Relaxed structures: P4/mmm MnPt(001) on Pm-3m CsPbBr3(100)

2 cells of MnPt(001) on 1 of CsPbBr3(100), with [100] along [010]; the film is strained by +4.1% and +4.1% in the plane and −4.5% along its normal. The learned potential PET-MAD placed the film on the substrate, for up to three pairs of terminations. DFT then relaxed up to 6 Å on each side of the interface, with the rest of the substrate held and the rest of the film rigid, and the same atoms of each slab alone.

The interface (12 Br, 4 Cs, 16 Mn, 4 Pb and 16 Pt atoms), relaxed in r2SCAN+rVV10:
52
Lattice="5.8804 0 0 0 5.8804 0 0 0 50.4" pbc="T T F"
Br 2.912 2.928 7.612
Cs 5.874 5.877 8.263
Pb 2.93 2.939 10.508
Br 5.871 2.929 10.706
Br 2.921 5.877 10.702
Cs 0 0 13.581
Br 2.94 2.94 13.581
Br 2.94 0 16.521
Br 0 2.94 16.521
Pb 2.94 2.94 16.521
Cs 0 0 19.462
Br 2.94 2.94 19.462
Br 2.94 0 22.402
Br 0 2.94 22.402
Pb 2.94 2.94 22.402
Cs 0.099 0.038 24.776
Br 2.752 2.722 25.344
Pb 5.078 3.487 28.029
Br 5.012 0.534 28.313
Br 2.092 4.244 28.655
Mn 4.924 5.712 30.816
Mn 1.969 2.837 30.863
Mn 4.923 2.852 30.859
Mn 1.98 5.738 30.865
Pt 0.505 1.339 32.474
Pt 3.455 1.34 32.465
Pt 3.455 4.289 32.538
Pt 0.503 4.292 32.55
Mn 1.983 2.8 34.281
Mn 4.917 2.796 34.285
Mn 1.983 5.767 34.286
Mn 4.915 5.772 34.289
Pt 0.509 1.342 36.005
Pt 3.449 1.342 36.005
Pt 0.509 4.283 36.005
Pt 3.449 4.283 36.005
Mn 1.979 2.812 37.748
Mn 4.919 2.812 37.748
Mn 1.979 5.753 37.748
Mn 4.919 5.753 37.748
Pt 0.509 1.342 39.491
Pt 3.449 1.342 39.491
Pt 0.509 4.283 39.491
Pt 3.449 4.283 39.491
Mn 1.979 2.812 41.234
Mn 4.919 2.812 41.234
Mn 1.979 5.753 41.234
Mn 4.919 5.753 41.234
Pt 0.509 1.342 42.977
Pt 3.449 1.342 42.977
Pt 0.509 4.283 42.977
Pt 3.449 4.283 42.977

The strained slab of P4/mmm MnPt(001) alone (16 Mn and 16 Pt atoms), relaxed in r2SCAN+rVV10:
32
Lattice="5.8804 0 0 0 5.8804 0 0 0 25.6" pbc="T T F"
Mn 1.693 2.662 6.752
Mn 4.633 2.662 6.752
Mn 1.693 5.602 6.752
Mn 4.633 5.602 6.752
Pt 0.223 1.192 8.413
Pt 3.163 1.192 8.413
Pt 0.223 4.132 8.413
Pt 3.163 4.132 8.413
Mn 1.693 2.662 10.198
Mn 4.633 2.662 10.198
Mn 1.693 5.602 10.198
Mn 4.633 5.602 10.198
Pt 0.223 1.192 11.928
Pt 3.163 1.192 11.928
Pt 0.223 4.132 11.928
Pt 3.163 4.132 11.928
Mn 1.693 2.662 13.672
Mn 4.633 2.662 13.672
Mn 1.693 5.602 13.672
Mn 4.633 5.602 13.672
Pt 0.223 1.192 15.414
Pt 3.163 1.192 15.414
Pt 0.223 4.132 15.414
Pt 3.163 4.132 15.414
Mn 1.693 2.662 17.157
Mn 4.633 2.662 17.157
Mn 1.693 5.602 17.157
Mn 4.633 5.602 17.157
Pt 0.223 1.192 18.9
Pt 3.163 1.192 18.9
Pt 0.223 4.132 18.9
Pt 3.163 4.132 18.9

The interface (12 Br, 4 Cs, 16 Mn, 4 Pb and 16 Pt atoms), relaxed in r2SCAN+rVV10:
52
Lattice="5.8804 0 0 0 5.8804 0 0 0 50.4" pbc="T T F"
Br 2.912 2.928 7.468
Cs 5.874 5.877 8.119
Pb 2.93 2.939 10.364
Br 5.871 2.929 10.562
Br 2.921 5.877 10.558
Cs 0 0 13.438
Br 2.94 2.94 13.438
Br 2.94 0 16.378
Br 0 2.94 16.378
Pb 2.94 2.94 16.378
Cs 0 0 19.318
Br 2.94 2.94 19.318
Br 2.94 0 22.258
Br 0 2.94 22.258
Pb 2.94 2.94 22.258
Cs 0.005 5.776 25.08
Br 2.926 2.995 25.208
Br 5.844 2.837 27.737
Br 2.629 5.814 28.177
Pb 2.926 2.875 28.256
Pt 1.407 2.867 30.736
Pt 4.395 2.867 30.731
Pt 1.422 5.807 30.663
Pt 4.378 5.807 30.678
Mn 5.84 1.343 32.312
Mn 2.902 1.389 32.296
Mn 2.902 4.344 32.296
Mn 5.84 4.39 32.312
Pt 1.423 2.866 34.094
Pt 4.377 2.866 34.097
Pt 1.438 5.806 34.11
Pt 4.359 5.806 34.12
Mn 2.899 1.396 35.813
Mn 5.839 1.396 35.813
Mn 2.899 4.336 35.813
Mn 5.839 4.336 35.813
Pt 1.429 2.866 37.556
Pt 4.369 2.866 37.556
Pt 1.429 5.806 37.556
Pt 4.369 5.806 37.556
Mn 2.899 1.396 39.299
Mn 5.839 1.396 39.299
Mn 2.899 4.336 39.299
Mn 5.839 4.336 39.299
Pt 1.429 2.866 41.042
Pt 4.369 2.866 41.042
Pt 1.429 5.806 41.042
Pt 4.369 5.806 41.042
Mn 2.899 1.396 42.785
Mn 5.839 1.396 42.785
Mn 2.899 4.336 42.785
Mn 5.839 4.336 42.785

The strained slab of P4/mmm MnPt(001) alone (16 Mn and 16 Pt atoms), relaxed in r2SCAN+rVV10:
32
Lattice="5.8804 0 0 0 5.8804 0 0 0 25.6" pbc="T T F"
Pt 1.423 2.861 6.81
Pt 4.363 2.861 6.81
Pt 1.423 5.801 6.81
Pt 4.363 5.801 6.81
Mn 2.893 1.391 8.399
Mn 5.833 1.391 8.399
Mn 2.893 4.331 8.399
Mn 5.833 4.331 8.399
Pt 1.423 2.861 10.22
Pt 4.363 2.861 10.22
Pt 1.423 5.801 10.22
Pt 4.363 5.801 10.22
Mn 2.893 1.391 11.928
Mn 5.833 1.391 11.928
Mn 2.893 4.331 11.928
Mn 5.833 4.331 11.928
Pt 1.423 2.861 13.672
Pt 4.363 2.861 13.672
Pt 1.423 5.801 13.672
Pt 4.363 5.801 13.672
Mn 2.893 1.391 15.414
Mn 5.833 1.391 15.414
Mn 2.893 4.331 15.414
Mn 5.833 4.331 15.414
Pt 1.423 2.861 17.157
Pt 4.363 2.861 17.157
Pt 1.423 5.801 17.157
Pt 4.363 5.801 17.157
Mn 2.893 1.391 18.9
Mn 5.833 1.391 18.9
Mn 2.893 4.331 18.9
Mn 5.833 4.331 18.9

The interface (12 Br, 4 Cs, 16 Mn, 4 Pb and 16 Pt atoms), relaxed in r2SCAN+rVV10:
52
Lattice="5.8804 0 0 0 5.8804 0 0 0 50.4" pbc="T T F"
Pb 2.93 2.936 7.647
Br 5.873 2.933 8.014
Br 2.932 5.874 8.014
Br 2.932 2.935 10.476
Cs 5.879 5.877 10.495
Br 2.94 0 13.473
Br 0 2.94 13.473
Pb 2.94 2.94 13.473
Cs 0 0 16.413
Br 2.94 2.94 16.413
Br 2.94 0 19.353
Br 0 2.94 19.353
Pb 2.94 2.94 19.353
Cs 0 0 22.293
Br 2.94 2.94 22.293
Br 5.853 2.931 25.085
Br 2.933 5.838 25.079
Pb 2.907 2.886 25.284
Cs 5.877 5.879 27.426
Br 2.796 2.699 28.253
Mn 1.425 1.436 30.962
Mn 4.366 1.431 30.965
Mn 1.42 4.378 30.966
Mn 4.366 4.378 30.952
Pt 2.896 2.907 32.619
Pt 5.832 2.906 32.612
Pt 2.895 5.843 32.613
Pt 5.834 5.845 32.617
Mn 1.423 1.434 34.399
Mn 4.364 1.434 34.4
Mn 1.423 4.375 34.401
Mn 4.366 4.377 34.401
Pt 2.893 2.904 36.128
Pt 5.833 2.904 36.128
Pt 2.893 5.844 36.128
Pt 5.833 5.844 36.128
Mn 1.423 1.434 37.871
Mn 4.363 1.434 37.871
Mn 1.423 4.374 37.871
Mn 4.363 4.374 37.871
Pt 2.893 2.904 39.614
Pt 5.833 2.904 39.614
Pt 2.893 5.844 39.614
Pt 5.833 5.844 39.614
Mn 1.423 1.434 41.357
Mn 4.363 1.434 41.357
Mn 1.423 4.374 41.357
Mn 4.363 4.374 41.357
Pt 2.893 2.904 43.1
Pt 5.833 2.904 43.1
Pt 2.893 5.844 43.1
Pt 5.833 5.844 43.1
